Relaxed structures from a DFT study of S substituting for Ru at the coincidence interface of RuAl(110) with N-terminated TiN(111)

They can include metastable forms and reference structures, such as a clean host or a free molecule. Learned potentials proposed many of the starting structures, and made any amorphous part.

A periodic cell (Al78N84Ru77STi63), relaxed in r2SCAN with the first 68 atoms held:
303
Lattice="-2.9827 8.4365 0 -17.8964 -4.2182 0 0.0428 -0.6317 20.9972" pbc="T T T"
Ti -6.276 -0.769 17.341
Ti -1.321 0.802 17.264
Ti -15.205 1.019 17.34
Ti -4.257 1.421 17.283
Ti -18.213 1.636 17.342
Ti -11.225 5.445 17.327
Ti -3.301 6.458 17.33
Ti -16.229 -4.036 17.393
Ti -11.24 -2.417 17.398
Ti -17.233 -1.185 17.447
Ti -9.238 -0.168 17.371
Ti -12.188 0.432 17.402
Ti -7.21 2.055 17.411
Ti -16.2 3.789 17.416
Ti -5.223 4.242 17.444
Ti -8.235 4.855 17.353
Ti -6.272 7.06 17.384
Ti -14.247 -1.791 17.511
Ti -10.185 2.658 17.452
Ti -13.209 3.204 17.458
Ti -2.273 3.633 17.485
N -17.883 -4.485 18.329
N -19.894 1.172 18.316
N -3.921 3.05 18.325
N -17.866 3.3 18.32
N -6.909 3.782 18.322
N -18.877 -1.853 18.401
N -2.942 0.342 18.428
N -14.887 2.618 18.404
N -9.933 4.431 18.433
N -4.916 5.973 18.383
N -15.898 -2.361 18.492
N -10.828 -0.698 18.526
N -16.986 0.495 18.493
N -5.899 0.877 18.505
N -8.864 1.602 18.53
N -11.845 2.06 18.506
N -12.892 4.904 18.521
N -12.853 -2.908 18.565
N -7.933 -1.406 18.616
N -13.88 -0.031 18.613
N -7.905 6.545 18.618
Ru -12.301 -0.96 19.931
Ru -15.267 -0.964 19.99
Ru -9.402 -0.799 20.03
Ru -6.415 -0.804 19.986
Al -1.974 1.276 20.005
Ru -18.279 -0.886 20.083
Ru -3.489 -0.833 20.1
Al -13.861 1.266 20.127
Ru -9.4 3.31 20.069
Ru -12.399 3.364 20.076
Al -10.833 5.459 20.068
Al -16.813 -3.007 20.161
Al -10.811 -3.02 20.215
Al -19.839 1.221 20.199
Al -16.813 1.253 20.227
Al -10.934 1.277 20.153
Al -7.927 1.266 20.227
Al -4.974 1.277 20.187
Ru -18.278 3.332 20.22
Ru -3.528 3.348 20.229
Ru -15.349 3.351 20.187
Ru -6.46 3.392 20.171
Al -7.901 5.463 20.235
Al -4.966 5.511 20.235
Ru -3.383 7.598 20.181
Al -13.825 -3.034 20.267
Ru -12.4 1.84 1.145
Ru -15.408 -2.353 1.214
Ru -18.41 -2.346 1.165
Ru -12.376 -2.328 1.224
Al -13.901 -0.255 1.237
Al -16.871 -0.246 1.246
Ru -15.36 1.84 1.17
Ru -9.441 1.844 1.205
Ru -18.37 1.876 1.197
Ru -6.455 1.876 1.217
Ru -3.453 1.906 1.18
Al -13.857 3.98 1.239
Al -10.911 3.976 1.202
Ru -12.379 6.121 1.181
Ru -9.457 6.108 1.153
Ru -6.478 6.106 1.243
Ru -3.479 6.093 1.206
Al -10.92 -0.238 1.258
Al -7.907 -0.229 1.273
Al -4.961 -0.218 1.27
Al -2.024 -0.227 1.26
Al -19.901 3.982 1.309
Al -16.86 3.981 1.317
Al -7.974 3.983 1.272
Al -4.987 3.998 1.345
Al -1.932 3.996 1.266
Al -16.904 -2.334 3.335
Al -13.89 -2.344 3.341
Al -10.886 -2.343 3.331
Ru -18.377 -0.225 3.349
Ru -15.383 -0.238 3.326
Ru -12.393 -0.239 3.333
Ru -6.439 -0.22 3.349
Al -19.873 1.895 3.322
Al -16.885 1.881 3.3
Al -13.85 1.872 3.256
Al -10.916 1.875 3.318
Al -7.927 1.883 3.339
Al -4.944 1.896 3.336
Al -1.983 1.893 3.337
Ru -15.36 3.987 3.34
Ru -12.385 3.988 3.31
Ru -9.437 3.99 3.329
Al -10.904 6.102 3.32
Al -7.962 6.105 3.33
Al -4.97 6.109 3.326
Ru -9.414 -0.23 3.353
Ru -3.473 -0.209 3.357
Ru -0.503 -0.207 3.359
Ru -18.375 4.001 3.368
Ru -6.464 3.993 3.374
Ru -3.455 3.998 3.368
Ru -15.302 1.888 5.322
Ru -12.378 -2.342 5.443
Ru -9.404 -2.33 5.436
Al -13.879 -0.253 5.443
Al -16.86 -0.222 5.439
Al -10.905 -0.221 5.45
Ru -18.385 1.9 5.432
Ru -12.401 1.889 5.409
Ru -9.405 1.896 5.422
Ru -9.429 6.112 5.446
Ru -6.453 6.127 5.44
Ru -3.495 6.129 5.42
Ru -15.38 -2.357 5.458
Ru -18.39 -2.289 5.469
Al -7.904 -0.21 5.464
Al -4.967 -0.207 5.469
Al -1.994 -0.183 5.469
Ru -6.43 1.903 5.47
Ru -3.484 1.916 5.479
Al -19.879 4.016 5.469
Al -16.842 3.999 5.454
Al -13.866 4.012 5.465
Al -10.921 3.995 5.456
Al -7.938 4.01 5.461
Al -4.952 4.018 5.473
Al -1.985 4.02 5.482
Al -16.664 1.901 7.244
Al -16.881 -2.319 7.488
Al -13.859 -2.337 7.513
Al -10.852 -2.319 7.53
Ru -9.389 -0.22 7.549
Al -20.008 1.935 7.466
Al -13.905 1.891 7.491
Al -10.885 1.886 7.452
Al -7.898 1.907 7.529
Al -2.022 1.937 7.538
Al -10.911 6.103 7.528
Al -7.965 6.116 7.525
Al -4.96 6.142 7.541
Ru -15.368 -0.22 7.583
Ru -12.389 -0.216 7.576
Ru -6.42 -0.221 7.646
Ru -3.505 -0.225 7.603
Ru -0.507 -0.196 7.587
Ru -18.351 -0.069 7.628
Al -4.966 1.917 7.598
Ru -18.321 3.897 7.646
Ru -15.357 4.025 7.644
Ru -12.411 3.982 7.607
Ru -9.413 4.011 7.583
Ru -6.431 4.047 7.595
Ru -3.47 4.061 7.654
S -18.025 1.908 9.047
Al -10.861 -0.251 9.547
Ru -15.446 -2.339 9.584
Ru -12.411 -2.341 9.623
Ru -18.427 -2.217 9.582
Al -16.828 -0.286 9.631
Al -13.877 -0.22 9.602
Al -7.935 -0.216 9.571
Al -2.061 -0.134 9.557
Ru -15.446 1.935 9.621
Ru -12.322 1.885 9.562
Ru -9.376 1.853 9.628
Al -10.868 3.958 9.6
Al -7.903 3.986 9.581
Al -19.962 4.13 9.565
Ru -9.359 -2.357 9.708
Al -5.009 -0.197 9.723
Ru -6.438 1.939 9.733
Ru -3.439 1.908 9.713
Al -4.924 3.985 9.662
Al -2.013 4.096 9.676
Al -13.837 3.965 9.78
Al -16.885 4.081 9.829
Ru -9.434 6.043 9.813
Ru -6.463 6.077 9.774
Ru -3.618 6.252 9.916
N -7.941 -1.331 11.172
N -1.998 5.242 11.236
N -7.929 6.6 11.2
N -2.951 0.309 11.267
N -4.002 3.146 11.3
N -6.991 3.594 11.282
N -9.949 4.325 11.288
N -5.061 5.867 11.302
N -2.941 8.05 11.265
N -12.907 -2.999 11.447
N -18.861 -1.682 11.424
N -10.946 -0.786 11.384
N -16.801 0.459 11.371
N -5.912 0.775 11.356
N -14.879 2.819 11.376
N -17.833 3.355 11.396
N -12.907 4.86 11.361
N -15.865 -2.326 11.5
N -13.862 -0.179 11.486
N -8.937 1.411 11.472
N -11.934 2.143 11.474
Ti -10.63 0.953 12.341
Ti -13.58 1.568 12.319
Ti -16.53 2.176 12.343
Ti -19.454 2.754 12.322
Ti -17.53 -2.818 12.373
Ti -9.579 -1.863 12.416
Ti -18.524 -0.028 12.416
Ti -2.637 1.989 12.354
Ti -5.659 2.543 12.351
Ti -8.643 3.143 12.385
Ti -3.644 4.765 12.39
Ti -6.611 5.361 12.44
Ti -4.59 7.598 12.363
Ti -14.535 -3.409 12.475
Ti -12.552 -1.265 12.457
Ti -15.535 -0.651 12.468
Ti -4.625 -0.248 12.47
Ti -7.614 0.344 12.451
Ti -11.594 3.777 12.505
Ti -14.533 4.39 12.529
Ti -9.568 5.97 12.459
N -1.318 0.821 13.643
N -3.297 6.439 13.614
N -6.28 7.032 13.645
N -16.222 -4.024 13.691
N -11.227 -2.384 13.739
N -17.209 -1.194 13.701
N -6.282 -0.8 13.685
N -9.257 -0.196 13.711
N -12.225 0.417 13.736
N -15.207 1.037 13.708
N -4.293 1.435 13.66
N -18.194 1.639 13.653
N -7.268 2.014 13.684
N -10.246 2.618 13.712
N -13.218 3.221 13.739
N -2.304 3.649 13.658
N -5.298 4.217 13.656
N -8.263 4.826 13.659
N -11.235 5.458 13.69
N -14.206 -1.798 13.765
N -16.198 3.831 13.751
Ti -17.87 -4.554 14.818
Ti -2.975 0.254 14.843
Ti -15.888 -2.321 14.947
Ti -18.884 -1.72 14.876
Ti -7.908 -1.328 14.907
Ti -10.864 -0.728 14.923
Ti -13.873 -0.141 14.944
Ti -16.874 0.486 14.901
Ti -5.953 0.87 14.889
Ti -19.874 1.1 14.871
Ti -8.924 1.489 14.927
Ti -11.904 2.092 14.933
Ti -14.866 2.692 14.931
Ti -3.956 3.094 14.872
Ti -17.851 3.282 14.89
Ti -6.94 3.698 14.878
Ti -9.905 4.323 14.908
Ti -12.88 4.936 14.95
Ti -4.988 5.921 14.869
Ti -7.954 6.523 14.897
Ti -12.882 -2.909 14.987
N -1.646 -0.857 16.049
N -14.532 -3.439 16.134
N -17.538 -2.854 16.065
N -4.618 -0.263 16.105
N -18.541 -0.067 16.103
N -7.596 0.367 16.146
N -13.548 1.543 16.149
N -2.633 1.972 16.052
N -16.54 2.156 16.112
N -5.613 2.576 16.085
N -19.533 2.786 16.056
N -8.591 3.18 16.118
N -11.563 3.759 16.14
N -3.625 4.772 16.059
N -6.6 5.391 16.082
N -9.572 5.996 16.113
N -9.569 -1.832 16.153
N -12.554 -1.251 16.192
N -15.545 -0.677 16.171
N -10.569 0.972 16.159
N -14.527 4.359 16.159

A periodic cell (Al78N84Ru77STi63), relaxed in r2SCAN with the first 68 atoms held:
303
Lattice="-2.9827 8.4365 0 -17.8964 -4.2182 0 0.0428 -0.6317 20.9972" pbc="T T T"
Ti -6.276 -0.769 17.341
Ti -1.321 0.802 17.264
Ti -15.205 1.019 17.34
Ti -4.257 1.421 17.283
Ti -18.213 1.636 17.342
Ti -11.225 5.445 17.327
Ti -3.301 6.458 17.33
Ti -16.229 -4.036 17.393
Ti -11.24 -2.417 17.398
Ti -17.233 -1.185 17.447
Ti -9.238 -0.168 17.371
Ti -12.188 0.432 17.402
Ti -7.21 2.055 17.411
Ti -16.2 3.789 17.416
Ti -5.223 4.242 17.444
Ti -8.235 4.855 17.353
Ti -6.272 7.06 17.384
Ti -14.247 -1.791 17.511
Ti -10.185 2.658 17.452
Ti -13.209 3.204 17.458
Ti -2.273 3.633 17.485
N -17.883 -4.485 18.329
N -19.894 1.172 18.316
N -3.921 3.05 18.325
N -17.866 3.3 18.32
N -6.909 3.782 18.322
N -18.877 -1.853 18.401
N -2.942 0.342 18.428
N -14.887 2.618 18.404
N -9.933 4.431 18.433
N -4.916 5.973 18.383
N -15.898 -2.361 18.492
N -10.828 -0.698 18.526
N -16.986 0.495 18.493
N -5.899 0.877 18.505
N -8.864 1.602 18.53
N -11.845 2.06 18.506
N -12.892 4.904 18.521
N -12.853 -2.908 18.565
N -7.933 -1.406 18.616
N -13.88 -0.031 18.613
N -7.905 6.545 18.618
Ru -12.301 -0.96 19.931
Ru -15.267 -0.964 19.99
Ru -9.402 -0.799 20.03
Ru -6.415 -0.804 19.986
Al -1.974 1.276 20.005
Ru -18.279 -0.886 20.083
Ru -3.489 -0.833 20.1
Al -13.861 1.266 20.127
Ru -9.4 3.31 20.069
Ru -12.399 3.364 20.076
Al -10.833 5.459 20.068
Al -16.813 -3.007 20.161
Al -10.811 -3.02 20.215
Al -19.839 1.221 20.199
Al -16.813 1.253 20.227
Al -10.934 1.277 20.153
Al -7.927 1.266 20.227
Al -4.974 1.277 20.187
Ru -18.278 3.332 20.22
Ru -3.528 3.348 20.229
Ru -15.349 3.351 20.187
Ru -6.46 3.392 20.171
Al -7.901 5.463 20.235
Al -4.966 5.511 20.235
Ru -3.383 7.598 20.181
Al -13.825 -3.034 20.267
Ru -18.41 -2.363 1.164
Ru -15.41 -2.362 1.216
Ru -12.381 -2.335 1.226
Al -16.872 -0.258 1.242
Al -13.909 -0.261 1.242
Ru -15.363 1.831 1.179
Ru -12.412 1.833 1.157
Ru -9.446 1.834 1.209
Ru -18.364 1.862 1.196
Ru -6.459 1.862 1.219
Ru -3.456 1.892 1.177
Al -13.864 3.971 1.244
Al -10.919 3.966 1.205
Ru -12.386 6.113 1.181
Ru -9.462 6.097 1.151
Ru -6.479 6.092 1.241
Ru -3.479 6.077 1.205
Al -10.929 -0.244 1.262
Al -7.911 -0.239 1.28
Al -4.966 -0.231 1.275
Al -2.029 -0.243 1.262
Al -19.898 3.967 1.302
Al -16.858 3.97 1.313
Al -7.978 3.971 1.276
Al -4.99 3.982 1.348
Al -1.929 3.978 1.263
Al -16.908 -2.366 3.324
Al -13.897 -2.36 3.336
Al -10.899 -2.359 3.332
Ru -18.369 -0.26 3.348
Ru -15.4 -0.254 3.337
Ru -12.413 -0.25 3.339
Al -19.832 1.861 3.291
Al -16.879 1.858 3.324
Al -13.9 1.856 3.316
Al -10.934 1.857 3.325
Al -1.987 1.858 3.33
Ru -15.375 3.967 3.349
Ru -12.405 3.965 3.317
Ru -9.451 3.967 3.331
Al -10.925 6.082 3.313
Al -7.975 6.079 3.315
Al -4.973 6.075 3.334
Ru -9.427 -0.247 3.359
Ru -6.448 -0.238 3.36
Ru -3.479 -0.241 3.359
Al -7.935 1.862 3.35
Al -4.945 1.868 3.351
Ru -18.369 3.973 3.359
Ru -6.469 3.962 3.376
Ru -3.448 3.961 3.364
Ru -3.482 8.19 3.351
Ru -18.393 -2.372 5.447
Ru -15.39 -2.366 5.43
Ru -12.397 -2.365 5.437
Ru -9.429 -2.357 5.44
Al -13.905 -0.255 5.449
Ru -15.399 1.857 5.442
Ru -12.429 1.866 5.426
Ru -9.426 1.869 5.428
Ru -9.465 6.085 5.423
Ru -6.489 6.077 5.432
Ru -3.385 6.068 5.356
Al -16.894 -0.261 5.473
Al -1.993 -0.263 5.451
Al -10.928 -0.243 5.453
Al -7.916 -0.228 5.479
Al -4.977 -0.239 5.496
Ru -18.371 1.849 5.461
Ru -3.47 1.836 5.502
Ru -6.437 1.886 5.495
Al -1.965 3.939 5.485
Al -19.849 3.975 5.451
Al -16.867 3.964 5.472
Al -13.898 3.968 5.462
Al -10.941 3.966 5.463
Al -7.963 3.97 5.467
Al -4.933 3.964 5.454
Al -4.786 6.061 7.254
Al -16.901 -2.369 7.477
Al -13.877 -2.361 7.491
Al -10.885 -2.351 7.537
Al -13.948 1.851 7.525
Al -10.91 1.857 7.461
Al -7.909 1.889 7.535
Al -10.949 6.073 7.534
Al -8.107 6.079 7.483
Ru -15.397 -0.257 7.582
Ru -0.482 -0.289 7.556
Ru -18.403 -0.236 7.635
Ru -12.413 -0.246 7.581
Ru -9.418 -0.243 7.551
Al -19.847 1.841 7.58
Al -4.965 1.845 7.607
Al -1.994 1.836 7.566
Al -16.895 1.856 7.551
Ru -12.443 3.949 7.606
Ru -18.364 3.951 7.598
Ru -15.369 3.976 7.622
Ru -9.437 3.974 7.597
Ru -3.461 3.968 7.648
Ru -6.416 4.077 7.624
Ru -3.466 -0.375 7.672
Ru -6.436 -0.25 7.683
S -6.115 6.078 9.093
Al -19.906 3.917 9.546
Ru -18.329 -2.396 9.627
Ru -15.457 -2.369 9.576
Ru -12.464 -2.384 9.618
Al -16.887 -0.282 9.56
Al -10.89 -0.272 9.553
Al -13.908 -0.246 9.598
Al -7.983 -0.249 9.575
Al -1.926 -0.13 9.622
Ru -9.383 1.838 9.63
Ru -12.339 1.854 9.574
Al -10.917 3.914 9.609
Al -16.906 4.001 9.639
Al -7.956 4.046 9.609
Ru -9.427 -2.387 9.711
Ru -3.428 1.79 9.721
Ru -15.435 1.886 9.699
Ru -6.469 1.922 9.748
Al -4.882 3.796 9.672
Al -1.946 3.913 9.707
Al -5.067 -0.33 9.8
Al -13.876 3.934 9.784
Ru -9.587 6.005 9.838
Ru -3.835 6.051 9.796
Ru -18.348 1.91 9.857
N -17.89 -4.492 11.233
N -7.968 -1.312 11.211
N -6.961 3.673 11.222
N -1.977 5.251 11.182
N -2.965 0.259 11.258
N -16.788 0.501 11.292
N -3.972 3.11 11.317
N -17.846 3.371 11.311
N -9.977 4.336 11.288
N -8.008 6.59 11.253
N -18.858 -1.615 11.379
N -10.93 -0.773 11.398
N -5.918 0.775 11.364
N -14.874 2.845 11.398
N -12.915 4.869 11.373
N -12.88 -2.96 11.471
N -15.886 -2.301 11.475
N -13.859 -0.179 11.481
N -8.937 1.44 11.476
N -11.932 2.162 11.476
N -4.932 5.871 11.466
Ti -10.628 0.969 12.343
Ti -13.583 1.58 12.309
Ti -16.528 2.179 12.322
Ti -5.654 2.553 12.344
Ti -19.501 2.782 12.304
Ti -6.628 5.423 12.335
Ti -14.538 -3.4 12.401
Ti -17.547 -2.798 12.402
Ti -9.582 -1.848 12.433
Ti -2.626 1.988 12.353
Ti -8.649 3.163 12.393
Ti -3.622 4.786 12.392
Ti -4.612 7.604 12.383
Ti -12.551 -1.245 12.463
Ti -15.539 -0.642 12.458
Ti -4.622 -0.258 12.461
Ti -18.544 -0.034 12.473
Ti -7.616 0.363 12.452
Ti -11.598 3.787 12.527
Ti -14.531 4.408 12.535
Ti -9.586 5.991 12.459
N -1.312 0.838 13.647
N -18.191 1.667 13.63
N -5.278 4.223 13.648
N -8.262 4.844 13.648
N -3.266 6.459 13.633
N -6.285 7.034 13.637
N -16.224 -4.006 13.673
N -14.216 -1.797 13.742
N -17.198 -1.169 13.704
N -6.293 -0.784 13.7
N -9.258 -0.181 13.72
N -12.225 0.431 13.736
N -15.209 1.053 13.696
N -4.293 1.439 13.656
N -7.263 2.041 13.669
N -10.243 2.635 13.71
N -13.223 3.23 13.746
N -2.285 3.641 13.661
N -16.209 3.844 13.737
N -11.245 5.467 13.707
N -11.228 -2.373 13.753
Ti -17.863 -4.535 14.829
Ti -2.969 0.268 14.841
Ti -15.882 -2.3 14.933
Ti -18.871 -1.707 14.88
Ti -7.917 -1.321 14.919
Ti -10.868 -0.718 14.931
Ti -13.873 -0.127 14.938
Ti -16.868 0.503 14.896
Ti -5.953 0.892 14.897
Ti -19.852 1.111 14.873
Ti -8.915 1.507 14.924
Ti -11.902 2.1 14.935
Ti -14.866 2.7 14.927
Ti -3.931 3.107 14.862
Ti -17.859 3.3 14.862
Ti -6.933 3.719 14.861
Ti -9.91 4.335 14.913
Ti -4.984 5.927 14.867
Ti -7.941 6.531 14.886
Ti -12.895 -2.897 14.98
Ti -12.882 4.946 14.96
N -1.645 -0.853 16.046
N -14.535 -3.431 16.128
N -17.531 -2.853 16.068
N -4.618 -0.256 16.102
N -18.536 -0.057 16.105
N -7.594 0.375 16.147
N -13.549 1.549 16.148
N -2.629 1.978 16.059
N -16.542 2.167 16.106
N -5.607 2.585 16.08
N -19.531 2.794 16.052
N -8.584 3.189 16.115
N -11.564 3.763 16.144
N -3.621 4.778 16.059
N -6.595 5.398 16.077
N -9.569 6.003 16.113
N -9.573 -1.828 16.159
N -12.557 -1.246 16.191
N -15.546 -0.671 16.166
N -10.566 0.979 16.16
N -14.536 4.362 16.158

A periodic cell (Al78N84Ru77STi63), relaxed in r2SCAN with the first 68 atoms held:
303
Lattice="-2.9827 8.4365 0 -17.8964 -4.2182 0 0.0428 -0.6317 20.9972" pbc="T T T"
Ti -6.276 -0.769 17.341
Ti -1.321 0.802 17.264
Ti -15.205 1.019 17.34
Ti -4.257 1.421 17.283
Ti -18.213 1.636 17.342
Ti -11.225 5.445 17.327
Ti -3.301 6.458 17.33
Ti -16.229 -4.036 17.393
Ti -11.24 -2.417 17.398
Ti -17.233 -1.185 17.447
Ti -9.238 -0.168 17.371
Ti -12.188 0.432 17.402
Ti -7.21 2.055 17.411
Ti -16.2 3.789 17.416
Ti -5.223 4.242 17.444
Ti -8.235 4.855 17.353
Ti -6.272 7.06 17.384
Ti -14.247 -1.791 17.511
Ti -10.185 2.658 17.452
Ti -13.209 3.204 17.458
Ti -2.273 3.633 17.485
N -17.883 -4.485 18.329
N -19.894 1.172 18.316
N -3.921 3.05 18.325
N -17.866 3.3 18.32
N -6.909 3.782 18.322
N -18.877 -1.853 18.401
N -2.942 0.342 18.428
N -14.887 2.618 18.404
N -9.933 4.431 18.433
N -4.916 5.973 18.383
N -15.898 -2.361 18.492
N -10.828 -0.698 18.526
N -16.986 0.495 18.493
N -5.899 0.877 18.505
N -8.864 1.602 18.53
N -11.845 2.06 18.506
N -12.892 4.904 18.521
N -12.853 -2.908 18.565
N -7.933 -1.406 18.616
N -13.88 -0.031 18.613
N -7.905 6.545 18.618
Ru -12.301 -0.96 19.931
Ru -15.267 -0.964 19.99
Ru -9.402 -0.799 20.03
Ru -6.415 -0.804 19.986
Al -1.974 1.276 20.005
Ru -18.279 -0.886 20.083
Ru -3.489 -0.833 20.1
Al -13.861 1.266 20.127
Ru -9.4 3.31 20.069
Ru -12.399 3.364 20.076
Al -10.833 5.459 20.068
Al -16.813 -3.007 20.161
Al -10.811 -3.02 20.215
Al -19.839 1.221 20.199
Al -16.813 1.253 20.227
Al -10.934 1.277 20.153
Al -7.927 1.266 20.227
Al -4.974 1.277 20.187
Ru -18.278 3.332 20.22
Ru -3.528 3.348 20.229
Ru -15.349 3.351 20.187
Ru -6.46 3.392 20.171
Al -7.901 5.463 20.235
Al -4.966 5.511 20.235
Ru -3.383 7.598 20.181
Al -13.825 -3.034 20.267
Ru -9.466 6.089 1.145
Ru -18.406 -2.369 1.167
Ru -15.409 -2.372 1.221
Ru -12.381 -2.346 1.229
Al -16.871 -0.267 1.247
Al -13.908 -0.271 1.245
Ru -15.36 1.822 1.178
Ru -12.412 1.822 1.155
Ru -9.446 1.825 1.206
Ru -18.366 1.854 1.201
Ru -6.458 1.857 1.216
Ru -3.451 1.886 1.177
Al -13.862 3.961 1.245
Al -10.92 3.956 1.202
Ru -12.384 6.103 1.184
Ru -6.476 6.085 1.239
Ru -3.475 6.069 1.204
Al -10.927 -0.255 1.261
Al -7.912 -0.247 1.275
Al -4.964 -0.235 1.27
Al -2.024 -0.249 1.262
Al -19.896 3.957 1.307
Al -16.859 3.961 1.317
Al -7.977 3.963 1.271
Al -4.985 3.974 1.348
Al -1.926 3.972 1.269
Al -16.904 -2.382 3.341
Al -13.896 -2.381 3.346
Al -10.892 -2.377 3.332
Ru -15.394 -0.277 3.344
Ru -12.409 -0.27 3.34
Al -19.852 1.845 3.32
Al -16.862 1.84 3.309
Al -13.895 1.837 3.318
Al -10.931 1.837 3.321
Al -7.934 1.848 3.337
Al -1.977 1.845 3.337
Al -4.94 1.855 3.341
Ru -12.398 3.946 3.318
Ru -9.454 3.948 3.324
Al -10.913 6.065 3.326
Al -8.006 6.065 3.276
Al -4.945 6.063 3.325
Ru -18.365 -0.276 3.356
Ru -9.421 -0.266 3.356
Ru -6.446 -0.253 3.351
Ru -3.477 -0.252 3.354
Ru -15.368 3.949 3.351
Ru -3.445 3.947 3.371
Ru -18.368 3.952 3.369
Ru -6.467 3.953 3.368
Ru -3.477 8.178 3.357
Ru -6.536 6.062 5.335
Ru -15.384 -2.403 5.45
Ru -12.381 -2.394 5.44
Al -2.004 -0.271 5.448
Ru -18.33 1.82 5.431
Ru -15.389 1.823 5.447
Ru -12.414 1.836 5.425
Ru -9.416 1.838 5.419
Ru -12.4 6.048 5.439
Ru -3.429 6.043 5.424
Ru -9.428 6.06 5.448
Ru -18.39 -2.411 5.479
Al -16.886 -0.306 5.491
Al -13.893 -0.289 5.457
Al -10.916 -0.274 5.451
Al -7.907 -0.268 5.468
Al -4.964 -0.24 5.486
Ru -6.432 1.848 5.466
Ru -3.463 1.865 5.5
Al -19.853 3.934 5.463
Al -16.852 3.939 5.48
Al -13.883 3.935 5.464
Al -10.926 3.943 5.461
Al -7.964 3.933 5.455
Al -1.945 3.932 5.494
Al -4.946 3.952 5.454
Al -5.138 6.049 7.231
Al -16.911 -2.434 7.507
Al -13.848 -2.397 7.5
Al -10.864 -2.392 7.538
Ru -9.401 -0.285 7.545
Al -19.7 1.806 7.48
Al -13.929 1.81 7.524
Al -10.886 1.825 7.455
Al -7.907 1.828 7.513
Al -10.91 6.039 7.523
Al -7.956 6.056 7.548
Ru -15.378 -0.306 7.593
Ru -12.39 -0.278 7.587
Ru -3.474 -0.29 7.644
Al -16.865 1.812 7.566
Al -4.953 1.841 7.591
Al -1.981 1.831 7.586
Ru -18.352 3.915 7.613
Ru -15.346 3.938 7.621
Ru -12.416 3.911 7.61
Ru -9.414 3.951 7.593
Ru -6.441 3.955 7.582
Ru -3.498 8.023 7.583
Ru -18.387 -0.288 7.679
Ru -6.41 -0.294 7.652
Ru -3.468 4.044 7.679
S -3.796 6.028 9.059
Ru -15.429 -2.426 9.584
Ru -12.433 -2.415 9.634
Al -16.853 -0.362 9.573
Al -13.883 -0.286 9.603
Al -10.86 -0.321 9.563
Al -7.944 -0.299 9.55
Ru -12.31 1.828 9.568
Ru -9.359 1.79 9.619
Al -19.876 3.817 9.571
Al -10.866 3.884 9.617
Al -16.869 3.963 9.63
Al -7.889 3.96 9.581
Ru -18.305 -2.517 9.663
Ru -9.37 -2.432 9.685
Al -4.988 -0.313 9.747
Al -2.001 -0.171 9.665
Ru -6.453 1.837 9.726
Ru -3.425 1.83 9.719
Ru -15.386 1.851 9.707
Al -4.979 3.791 9.666
Ru -6.129 6.027 9.735
Al -13.846 3.91 9.78
Al -1.88 3.882 9.809
Ru -9.476 5.971 9.803
Ru -18.233 1.84 9.931
N -7.937 -1.34 11.192
N -0.052 -0.23 11.19
N -19.835 1.04 11.249
N -7.873 6.611 11.154
N -2.989 0.327 11.304
N -16.797 0.516 11.264
N -3.988 3.186 11.276
N -17.848 3.387 11.314
N -6.975 3.607 11.264
N -9.952 4.33 11.294
N -18.863 -1.574 11.356
N -10.932 -0.766 11.417
N -5.911 0.775 11.377
N -14.869 2.85 11.396
N -12.902 4.866 11.37
N -5.017 5.915 11.435
N -12.887 -2.952 11.481
N -15.885 -2.287 11.473
N -13.862 -0.178 11.485
N -8.939 1.438 11.479
N -11.925 2.163 11.471
Ti -10.624 0.969 12.348
Ti -13.58 1.584 12.301
Ti -2.645 2.027 12.347
Ti -16.54 2.197 12.304
Ti -19.534 2.768 12.277
Ti -14.544 -3.395 12.409
Ti -17.556 -2.778 12.383
Ti -9.57 -1.848 12.412
Ti -7.606 0.357 12.431
Ti -5.66 2.56 12.363
Ti -8.638 3.154 12.397
Ti -3.649 4.837 12.376
Ti -6.626 5.403 12.388
Ti -9.576 5.977 12.449
Ti -4.619 7.62 12.41
Ti -12.55 -1.239 12.47
Ti -15.541 -0.634 12.47
Ti -4.618 -0.227 12.473
Ti -18.545 -0.014 12.491
Ti -11.591 3.787 12.52
Ti -14.528 4.417 12.525
N -1.318 0.862 13.643
N -18.191 1.683 13.629
N -5.286 4.238 13.65
N -3.283 6.478 13.616
N -16.233 -3.995 13.669
N -14.22 -1.791 13.743
N -17.197 -1.163 13.707
N -6.286 -0.789 13.687
N -9.252 -0.185 13.716
N -12.226 0.435 13.739
N -15.211 1.06 13.694
N -4.288 1.458 13.658
N -7.265 2.029 13.68
N -10.241 2.631 13.716
N -13.217 3.233 13.743
N -2.297 3.666 13.658
N -16.205 3.848 13.736
N -8.268 4.838 13.66
N -11.23 5.469 13.693
N -6.296 7.045 13.658
N -11.221 -2.372 13.751
Ti -17.862 -4.525 14.821
Ti -2.97 0.281 14.846
Ti -15.889 -2.287 14.935
Ti -18.872 -1.698 14.875
Ti -7.911 -1.32 14.908
Ti -10.865 -0.72 14.931
Ti -13.87 -0.126 14.943
Ti -16.864 0.507 14.904
Ti -5.95 0.888 14.89
Ti -19.868 1.134 14.863
Ti -8.913 1.502 14.927
Ti -11.903 2.097 14.94
Ti -14.867 2.702 14.923
Ti -3.931 3.121 14.858
Ti -17.859 3.307 14.864
Ti -6.937 3.72 14.867
Ti -9.906 4.332 14.914
Ti -4.986 5.937 14.87
Ti -7.946 6.535 14.889
Ti -12.896 -2.894 14.981
Ti -12.877 4.947 14.954
N -1.645 -0.846 16.047
N -14.535 -3.429 16.128
N -17.535 -2.845 16.068
N -4.618 -0.254 16.102
N -18.538 -0.048 16.102
N -7.592 0.374 16.145
N -13.55 1.552 16.148
N -2.632 1.986 16.057
N -16.544 2.173 16.105
N -5.607 2.585 16.08
N -19.532 2.802 16.053
N -8.584 3.186 16.117
N -11.563 3.764 16.142
N -3.623 4.784 16.06
N -6.597 5.401 16.081
N -9.569 6.003 16.112
N -9.569 -1.828 16.155
N -12.556 -1.245 16.191
N -15.548 -0.667 16.169
N -10.565 0.978 16.159
N -14.534 4.366 16.154
